Relaxed structures: P63/mmc LaSeF(0001) on Pnma SrCaGe(001)

8 cells of LaSeF(0001) on 3 of SrCaGe(001), with [11-20] along [100]; the film is strained by +1.4% and −3.8% in the plane and +1.0% along its normal. The learned potential PET-MAD placed the film on the substrate, for up to three pairs of terminations. DFT then relaxed up to 6 Å on each side of the interface, with the rest of the substrate held and the rest of the film rigid, and the same atoms of each slab alone.

The interface (30 Ca, 40 F, 30 Ge, 40 La, 40 Se and 30 Sr atoms), relaxed in r2SCAN+rVV10:
210
Lattice="0 8.089 0 -14.768 0 0 0 0 57.6" pbc="T T F"
Sr -11.074 3.718 6.832
Sr -6.151 3.718 6.832
Sr -1.229 3.718 6.832
Ca -13.543 7.097 7.648
Ca -8.62 7.097 7.648
Ca -3.697 7.097 7.648
Ge -13.539 1.967 7.666
Ge -8.616 1.967 7.666
Ge -3.693 1.967 7.666
Ca -11.076 1.132 9.132
Ca -6.154 1.132 9.132
Ca -1.231 1.132 9.132
Ge -11.081 6.144 9.268
Ge -6.159 6.144 9.268
Ge -1.236 6.144 9.268
Sr -13.538 3.943 10.065
Sr -8.615 3.943 10.065
Sr -3.693 3.943 10.065
Sr -13.536 7.968 11.336
Sr -8.614 7.968 11.336
Sr -3.691 7.968 11.336
Ge -11.076 2.159 12.023
Ge -6.153 2.159 12.023
Ge -1.231 2.159 12.023
Ca -11.076 5.239 12.313
Ca -6.153 5.239 12.313
Ca -1.231 5.239 12.313
Ca -13.537 2.85 13.666
Ca -8.615 2.85 13.666
Ca -3.692 2.85 13.666
Ge -13.537 5.931 13.956
Ge -8.615 5.931 13.956
Ge -3.692 5.931 13.956
Sr -11.076 0.174 14.621
Sr -6.153 0.174 14.621
Sr -1.231 0.174 14.621
Sr -11.076 4.219 15.915
Sr -6.153 4.219 15.915
Sr -1.231 4.219 15.915
Ge -13.537 1.886 16.58
Ge -8.615 1.886 16.58
Ge -3.692 1.886 16.58
Ca -13.537 6.894 16.87
Ca -8.615 6.894 16.87
Ca -3.692 6.894 16.87
Ca -11.076 1.195 18.224
Ca -6.153 1.195 18.224
Ca -1.231 1.195 18.224
Ge -11.076 6.203 18.514
Ge -6.153 6.203 18.514
Ge -1.231 6.203 18.514
Sr -13.537 3.87 19.179
Sr -8.615 3.87 19.179
Sr -3.692 3.87 19.179
Sr -13.537 7.915 20.473
Sr -8.615 7.915 20.473
Sr -3.692 7.915 20.473
Ge -11.076 2.159 21.138
Ge -6.153 2.159 21.138
Ge -1.231 2.159 21.138
Ca -11.076 5.239 21.428
Ca -6.153 5.239 21.428
Ca -1.231 5.239 21.428
Ca -13.537 2.85 22.782
Ca -8.615 2.85 22.782
Ca -3.692 2.85 22.782
Ge -13.537 5.931 23.072
Ge -8.615 5.931 23.072
Ge -3.692 5.931 23.072
Sr -11.009 0.128 23.541
Sr -6.166 0.047 23.707
Sr -1.248 0.163 23.982
Sr -11.073 4.194 25.039
Sr -6.167 4.129 25.108
Sr -1.184 4.341 25.258
Ge -8.712 1.806 25.464
Ca -8.736 6.717 25.881
Ca -13.383 6.996 25.892
Ge -13.533 2.171 25.958
Ge -3.858 2.026 26.239
Ca -3.707 6.874 26.224
Ca -11.01 1.106 26.912
Ca -6.563 1.006 27.053
Ge -1.017 6.821 27.181
Ge -6.276 6.173 27.349
Ge -11.127 6.183 27.544
Ca -1.23 1.611 27.818
La -12.907 3.918 28.806
F -11.251 2.04 28.917
F -0.514 3.591 28.861
F -7.492 0.448 29.069
Sr -4.897 3.964 29.163
F -3.698 5.964 29.244
Sr -8.667 6.221 29.496
Sr -12.664 8.008 29.627
La -8.957 2.126 29.75
La -5.028 7.841 29.748
La -1.421 5.751 29.77
Se -10.054 0.028 31.44
Se -13.705 2.045 31.421
Se -6.36 2.08 31.354
Se -10.084 4.14 31.409
Se -13.676 5.883 31.379
Se -2.589 8.061 31.426
Se -2.76 3.855 31.533
Se -6.345 5.966 31.503
F -5.121 8.056 33.448
La -11.282 2.001 33.503
F -8.801 2.002 33.475
La -3.843 1.973 33.549
F -12.482 4.023 33.544
La -0.17 3.955 33.493
La -3.838 5.994 33.524
F -1.387 6.009 33.465
F -8.807 6.054 33.51
F -12.492 8.027 33.468
La -0.151 8.047 33.463
La -7.543 8.061 33.549
F -1.404 1.941 33.561
La -7.55 4.022 33.558
F -5.137 3.987 33.581
La -11.244 6.028 33.561
Se -13.735 1.978 35.596
Se -6.351 1.978 35.596
Se -10.043 4 35.596
Se -2.659 4 35.596
Se -13.735 6.022 35.596
Se -6.351 6.022 35.596
Se -10.043 8.044 35.596
Se -2.659 8.044 35.596
F -11.285 1.975 37.666
La -8.852 1.976 37.666
F -3.901 1.975 37.666
La -1.468 1.976 37.666
La -12.544 3.998 37.666
F -7.593 3.997 37.666
La -5.16 3.998 37.666
F -0.209 3.997 37.666
F -11.285 6.019 37.666
La -8.852 6.021 37.666
F -3.901 6.019 37.666
La -1.468 6.021 37.666
La -12.544 8.043 37.666
F -7.593 8.042 37.666
La -5.16 8.043 37.666
F -0.209 8.042 37.666
Se -13.732 1.976 39.735
Se -6.348 1.976 39.735
Se -10.04 3.998 39.735
Se -2.656 3.998 39.735
Se -13.732 6.02 39.735
Se -6.348 6.02 39.735
Se -10.04 8.043 39.735
Se -2.656 8.043 39.735
La -11.236 1.977 41.805
F -8.802 1.979 41.805
La -3.852 1.977 41.805
F -1.418 1.979 41.805
F -12.494 4.001 41.805
La -7.544 3.999 41.805
F -5.11 4.001 41.805
La -0.16 3.999 41.805
La -11.236 6.021 41.805
F -8.802 6.023 41.805
La -3.852 6.021 41.805
F -1.418 6.023 41.805
F -12.494 8.045 41.805
La -7.544 8.044 41.805
F -5.11 8.045 41.805
La -0.16 8.044 41.805
Se -13.735 1.978 43.874
Se -6.351 1.978 43.874
Se -10.043 4 43.874
Se -2.659 4 43.874
Se -13.735 6.022 43.874
Se -6.351 6.022 43.874
Se -10.043 8.044 43.874
Se -2.659 8.044 43.874
F -11.292 1.949 45.928
La -1.482 1.967 45.947
La -5.174 3.989 45.947
F -0.216 3.972 45.928
La -8.867 6.011 45.947
F -3.908 5.994 45.928
La -12.558 8.034 45.947
F -7.6 8.016 45.928
La -8.846 1.98 45.958
F -3.898 1.993 45.953
La -12.538 4.002 45.958
F -7.59 4.016 45.953
F -11.282 6.038 45.953
La -1.462 6.025 45.958
La -5.154 8.047 45.958
F -0.206 8.06 45.953
Se -6.364 2.005 47.99
Se -10.056 4.027 47.99
Se -13.748 6.05 47.99
Se -2.672 8.072 47.99
Se -13.698 1.973 48.051
Se -2.622 3.995 48.051
Se -6.314 6.017 48.051
Se -10.006 8.04 48.051
La -7.475 0.145 49.669
La -11.167 2.167 49.669
La -0.091 4.189 49.669
La -3.783 6.211 49.669
F -9.18 1.423 50.781
F -12.872 3.445 50.781
F -1.796 5.467 50.781
F -5.488 7.489 50.781

The strained slab of P63/mmc LaSeF(0001) alone (40 F, 40 La and 40 Se atoms), relaxed in r2SCAN+rVV10:
120
Lattice="0 8.089 0 -14.768 0 0 0 0 35.84" pbc="T T F"
F -7.167 0.535 6.838
F -10.861 2.555 6.839
F -14.551 4.579 6.838
F -3.475 6.602 6.838
La -8.884 1.784 7.978
La -12.576 3.806 7.978
La -1.5 5.829 7.978
La -5.192 7.851 7.978
Se -6.362 1.967 9.597
Se -10.054 3.99 9.597
Se -13.746 6.012 9.597
Se -2.67 8.034 9.597
Se -13.718 1.936 9.651
Se -2.641 3.958 9.65
Se -6.333 5.981 9.65
Se -10.025 8.002 9.65
F -1.407 1.944 11.702
La -11.233 1.952 11.709
F -8.778 1.986 11.701
La -3.83 1.97 11.726
F -12.47 4.008 11.701
La -7.522 3.993 11.726
F -5.099 3.966 11.702
La -0.158 3.974 11.709
La -11.214 6.015 11.725
F -8.791 5.988 11.702
La -3.849 5.997 11.709
F -1.394 6.03 11.701
F -12.483 8.01 11.702
La -7.542 8.019 11.709
La -0.138 8.037 11.726
F -5.086 8.052 11.701
Se -13.718 1.965 13.783
Se -6.334 1.965 13.783
Se -10.026 3.987 13.783
Se -2.642 3.987 13.783
Se -13.718 6.01 13.783
Se -6.334 6.01 13.783
Se -10.026 8.032 13.783
Se -2.642 8.032 13.783
F -11.269 1.962 15.852
La -8.835 1.964 15.853
F -3.885 1.962 15.852
La -1.452 1.964 15.853
La -12.527 3.986 15.853
F -7.577 3.985 15.852
La -5.143 3.986 15.853
F -0.193 3.985 15.852
F -11.269 6.007 15.852
La -8.835 6.008 15.853
F -3.885 6.007 15.852
La -1.452 6.008 15.853
La -12.527 8.03 15.853
F -7.577 8.029 15.852
La -5.143 8.03 15.853
F -0.193 8.029 15.852
Se -13.716 1.964 17.922
Se -6.332 1.964 17.922
Se -10.024 3.986 17.922
Se -2.64 3.986 17.922
Se -13.716 6.008 17.922
Se -6.332 6.008 17.922
Se -10.024 8.03 17.922
Se -2.64 8.03 17.922
La -11.219 1.965 19.992
F -8.785 1.966 19.992
La -3.835 1.965 19.992
F -1.401 1.966 19.992
F -12.477 3.989 19.992
La -7.527 3.987 19.992
F -5.093 3.989 19.992
La -0.143 3.987 19.992
La -11.219 6.009 19.992
F -8.785 6.011 19.992
La -3.835 6.009 19.992
F -1.401 6.011 19.992
F -12.477 8.033 19.992
La -7.527 8.031 19.992
F -5.093 8.033 19.992
La -0.143 8.031 19.992
Se -13.718 1.965 22.061
Se -6.334 1.965 22.061
Se -10.026 3.987 22.061
Se -2.642 3.987 22.061
Se -13.718 6.01 22.061
Se -6.334 6.01 22.061
Se -10.026 8.032 22.061
Se -2.642 8.032 22.061
F -11.276 1.937 24.115
La -8.829 1.968 24.145
F -3.881 1.981 24.14
La -1.466 1.954 24.134
La -12.521 3.99 24.145
F -7.573 4.003 24.14
La -5.158 3.977 24.134
F -0.2 3.959 24.115
F -11.265 6.025 24.14
La -8.85 5.999 24.134
F -3.892 5.981 24.115
La -1.445 6.012 24.145
La -12.542 8.021 24.134
F -7.584 8.004 24.115
La -5.137 8.034 24.145
F -0.189 8.048 24.14
Se -13.682 1.96 26.238
Se -6.347 1.993 26.177
Se -10.039 4.015 26.177
Se -2.606 3.983 26.238
Se -13.731 6.037 26.177
Se -6.298 6.005 26.238
Se -9.99 8.027 26.238
Se -2.655 8.059 26.177
La -7.458 0.132 27.856
La -11.15 2.155 27.856
La -0.074 4.177 27.856
La -3.766 6.199 27.856
F -9.163 1.41 28.968
F -12.855 3.433 28.968
F -1.779 5.455 28.968
F -5.471 7.477 28.968

The interface (30 Ca, 40 F, 30 Ge, 40 La, 40 Se and 30 Sr atoms), relaxed in r2SCAN+rVV10:
210
Lattice="0 8.089 0 -14.768 0 0 0 0 57.6" pbc="T T F"
Sr -11.074 3.718 7.216
Sr -6.151 3.718 7.216
Sr -1.229 3.718 7.216
Ca -13.543 7.097 8.033
Ca -8.62 7.097 8.033
Ca -3.697 7.097 8.033
Ge -13.539 1.967 8.05
Ge -8.616 1.967 8.05
Ge -3.693 1.967 8.05
Ca -11.076 1.132 9.517
Ca -6.154 1.132 9.517
Ca -1.231 1.132 9.517
Ge -11.081 6.144 9.652
Ge -6.159 6.144 9.652
Ge -1.236 6.144 9.652
Sr -13.538 3.943 10.449
Sr -8.615 3.943 10.449
Sr -3.693 3.943 10.449
Sr -13.536 7.968 11.72
Sr -8.614 7.968 11.72
Sr -3.691 7.968 11.72
Ge -11.076 2.159 12.407
Ge -6.153 2.159 12.407
Ge -1.231 2.159 12.407
Ca -11.076 5.239 12.697
Ca -6.153 5.239 12.697
Ca -1.231 5.239 12.697
Ca -13.537 2.85 14.05
Ca -8.615 2.85 14.05
Ca -3.692 2.85 14.05
Ge -13.537 5.931 14.34
Ge -8.615 5.931 14.34
Ge -3.692 5.931 14.34
Sr -11.076 0.174 15.005
Sr -6.153 0.174 15.005
Sr -1.231 0.174 15.005
Sr -11.076 4.219 16.299
Sr -6.153 4.219 16.299
Sr -1.231 4.219 16.299
Ge -13.537 1.886 16.964
Ge -8.615 1.886 16.964
Ge -3.692 1.886 16.964
Ca -13.537 6.894 17.255
Ca -8.615 6.894 17.255
Ca -3.692 6.894 17.255
Ca -11.076 1.195 18.608
Ca -6.153 1.195 18.608
Ca -1.231 1.195 18.608
Ge -11.076 6.203 18.898
Ge -6.153 6.203 18.898
Ge -1.231 6.203 18.898
Sr -13.537 3.87 19.563
Sr -8.615 3.87 19.563
Sr -3.692 3.87 19.563
Sr -13.537 7.915 20.857
Sr -8.615 7.915 20.857
Sr -3.692 7.915 20.857
Ge -11.076 2.159 21.522
Ge -6.153 2.159 21.522
Ge -1.231 2.159 21.522
Ca -11.076 5.239 21.812
Ca -6.153 5.239 21.812
Ca -1.231 5.239 21.812
Ca -13.537 2.85 23.166
Ca -8.615 2.85 23.166
Ca -3.692 2.85 23.166
Ge -13.537 5.931 23.456
Ge -8.615 5.931 23.456
Ge -3.692 5.931 23.456
Sr -1.327 0.117 24.048
Sr -6.118 0.172 24.132
Sr -11.009 0.149 24.208
Sr -11.081 4.194 25.329
Sr -1.351 4.277 25.335
Sr -6.129 4.119 25.404
Ge -13.523 1.812 25.98
Ge -8.624 1.795 26.008
Ge -3.725 1.792 26.009
Ca -13.514 6.923 26.387
Ca -8.492 6.916 26.696
Ca -3.969 6.877 27.056
Ca -1.219 0.884 27.428
Ca -11.033 0.966 27.942
Ca -6.214 1.656 27.924
Ge -11.119 6.124 27.893
Ge -1.245 6.037 28.127
Sr -13.693 3.899 28.305
Sr -9.018 3.854 28.501
Ge -6.114 4.926 28.572
Sr -3.222 3.629 28.751
Se -4.39 0.078 29.613
Se -8.198 1.213 29.987
Se -0.698 1.804 29.975
Se -11.593 2.953 30.119
La -1.886 7.275 30.911
F -3.111 4.852 31.114
F -14.089 7.164 31.441
La -5.511 5.252 31.583
F -10.335 5.183 31.692
La -9.159 7.202 31.824
F -6.797 7.163 31.755
F -6.727 3.236 31.854
F -10.574 0.94 32.002
La -13.027 1.176 31.999
F -3.07 1.248 31.96
F -14.123 3.356 31.998
La -12.769 5.22 31.953
La -5.552 1.127 32.075
La -9.238 3.021 32.15
La -1.784 3.154 32.377
Se -4.329 7.149 33.918
Se -8.018 1.074 34.035
Se -0.561 1.084 34.03
Se -11.701 3.162 34.022
Se -4.35 3.236 33.99
Se -8.037 5.186 33.97
Se -0.608 5.322 33.956
Se -11.739 7.16 33.974
F -12.945 1.131 36.078
La -10.512 1.132 36.078
F -5.561 1.131 36.078
La -3.128 1.132 36.078
La -14.204 3.154 36.078
F -9.253 3.153 36.078
La -6.82 3.154 36.078
F -1.869 3.153 36.078
F -12.945 5.175 36.078
La -10.512 5.176 36.078
F -5.561 5.175 36.078
La -3.128 5.176 36.078
La -14.204 7.198 36.078
F -9.253 7.197 36.078
La -6.82 7.198 36.078
F -1.869 7.197 36.078
Se -8.008 1.131 38.148
Se -0.624 1.131 38.148
Se -11.7 3.154 38.148
Se -4.316 3.154 38.148
Se -8.008 5.176 38.148
Se -0.624 5.176 38.148
Se -11.7 7.198 38.148
Se -4.316 7.198 38.148
La -12.896 1.133 40.217
F -10.462 1.134 40.218
La -5.512 1.133 40.217
F -3.078 1.134 40.218
F -14.154 3.156 40.218
La -9.204 3.155 40.217
F -6.77 3.156 40.218
La -1.82 3.155 40.217
La -12.896 5.177 40.217
F -10.462 5.179 40.218
La -5.512 5.177 40.217
F -3.078 5.179 40.218
F -14.154 7.201 40.218
La -9.204 7.199 40.217
F -6.77 7.201 40.218
La -1.82 7.199 40.217
Se -8.011 1.133 42.286
Se -0.627 1.133 42.286
Se -11.703 3.155 42.286
Se -4.319 3.155 42.286
Se -8.011 5.178 42.286
Se -0.627 5.178 42.286
Se -11.703 7.2 42.286
Se -4.319 7.2 42.286
F -12.945 1.131 44.356
La -10.512 1.132 44.356
F -5.561 1.131 44.356
La -3.128 1.132 44.356
La -14.204 3.154 44.356
F -9.253 3.153 44.356
La -6.82 3.154 44.356
F -1.869 3.153 44.356
F -12.945 5.175 44.356
La -10.512 5.176 44.356
F -5.561 5.175 44.356
La -3.128 5.176 44.356
La -14.204 7.198 44.356
F -9.253 7.197 44.356
La -6.82 7.198 44.356
F -1.869 7.197 44.356
Se -8.038 1.046 46.439
Se -0.587 1.212 46.418
Se -11.73 3.068 46.439
Se -4.279 3.235 46.418
Se -0.654 5.091 46.439
Se -7.971 5.257 46.418
Se -4.346 7.113 46.439
Se -11.663 7.279 46.418
La -5.45 1.201 48.269
La -9.142 3.223 48.269
La -12.834 5.246 48.269
La -1.758 7.268 48.269
F -3.128 1.023 48.404
F -6.82 3.045 48.404
F -10.513 5.067 48.404
F -14.205 7.09 48.404
La -13 1.059 48.774
La -1.924 3.082 48.774
La -5.616 5.104 48.774
La -9.308 7.126 48.774
F -10.346 1.397 49.066
F -14.038 3.419 49.066
F -2.962 5.441 49.066
F -6.654 7.464 49.066
Se -0.71 0.985 50.357
Se -4.402 3.007 50.357
Se -8.094 5.03 50.357
Se -11.786 7.052 50.357

The strained slab of P63/mmc LaSeF(0001) alone (40 F, 40 La and 40 Se atoms), relaxed in r2SCAN+rVV10:
120
Lattice="0 8.089 0 -14.768 0 0 0 0 33.6" pbc="T T F"
Se -11.883 3.091 6.638
Se -4.499 6.993 6.638
Se -8.248 0.841 6.657
Se -0.865 1.156 6.657
F -6.667 3.241 7.978
F -14.054 6.841 7.979
F -2.99 4.83 8.106
F -10.375 5.253 8.107
La -5.825 0.906 8.328
La -13.209 1.088 8.328
La -9.476 2.877 8.291
La -2.091 7.206 8.291
F -10.809 0.791 8.399
F -3.425 1.203 8.4
F -14.325 3.219 8.544
F -6.941 6.864 8.543
La -12.818 4.983 8.655
La -5.433 5.101 8.655
La -1.877 2.916 8.78
La -9.261 7.168 8.779
Se -0.695 0.915 10.609
Se -8.079 1.079 10.609
Se -11.75 2.984 10.602
Se -4.424 3.022 10.628
Se -8.105 4.951 10.592
Se -0.721 5.132 10.593
Se -11.808 7.062 10.628
Se -4.366 7.1 10.602
F -13.026 0.997 12.685
La -10.593 0.998 12.686
F -5.642 0.997 12.685
La -3.209 0.998 12.686
La -14.285 3.02 12.686
F -9.334 3.019 12.685
La -6.901 3.02 12.686
F -1.95 3.019 12.685
F -13.026 5.041 12.685
La -10.593 5.042 12.686
F -5.642 5.041 12.685
La -3.209 5.042 12.686
La -14.285 7.065 12.686
F -9.334 7.064 12.685
La -6.901 7.065 12.686
F -1.95 7.064 12.685
Se -8.089 0.998 14.755
Se -0.705 0.998 14.755
Se -11.781 3.02 14.755
Se -4.397 3.02 14.755
Se -8.089 5.042 14.755
Se -0.705 5.042 14.755
Se -11.781 7.064 14.755
Se -4.397 7.064 14.755
La -12.977 0.999 16.825
F -10.543 1 16.825
La -5.593 0.999 16.825
F -3.159 1 16.825
F -14.235 3.023 16.825
La -9.285 3.021 16.825
F -6.851 3.023 16.825
La -1.901 3.021 16.825
La -12.977 5.043 16.825
F -10.543 5.045 16.825
La -5.593 5.043 16.825
F -3.159 5.045 16.825
F -14.235 7.067 16.825
La -9.285 7.066 16.825
F -6.851 7.067 16.825
La -1.901 7.066 16.825
Se -8.092 0.999 18.894
Se -0.708 0.999 18.894
Se -11.784 3.022 18.894
Se -4.4 3.022 18.894
Se -8.092 5.044 18.894
Se -0.708 5.044 18.894
Se -11.784 7.066 18.894
Se -4.4 7.066 18.894
F -13.026 0.997 20.963
La -10.593 0.998 20.964
F -5.642 0.997 20.963
La -3.209 0.998 20.964
La -14.285 3.02 20.964
F -9.334 3.019 20.963
La -6.901 3.02 20.964
F -1.95 3.019 20.963
F -13.026 5.041 20.963
La -10.593 5.042 20.964
F -5.642 5.041 20.963
La -3.209 5.042 20.964
La -14.285 7.065 20.964
F -9.334 7.064 20.963
La -6.901 7.065 20.964
F -1.95 7.064 20.963
Se -8.119 0.912 23.047
Se -0.668 1.079 23.025
Se -11.811 2.935 23.047
Se -4.36 3.101 23.025
Se -0.735 4.957 23.047
Se -8.052 5.123 23.025
Se -4.427 6.979 23.047
Se -11.744 7.145 23.025
La -5.531 1.067 24.876
La -9.223 3.09 24.876
La -12.915 5.112 24.876
La -1.839 7.134 24.876
F -3.209 0.889 25.012
F -6.901 2.912 25.012
F -10.594 4.934 25.012
F -14.286 6.956 25.012
La -13.081 0.925 25.382
La -2.005 2.948 25.382
La -5.697 4.97 25.382
La -9.389 6.992 25.382
F -10.427 1.263 25.674
F -14.119 3.285 25.674
F -3.043 5.308 25.674
F -6.735 7.33 25.674
Se -0.791 0.851 26.965
Se -4.483 2.874 26.965
Se -8.175 4.896 26.965
Se -11.867 6.918 26.965
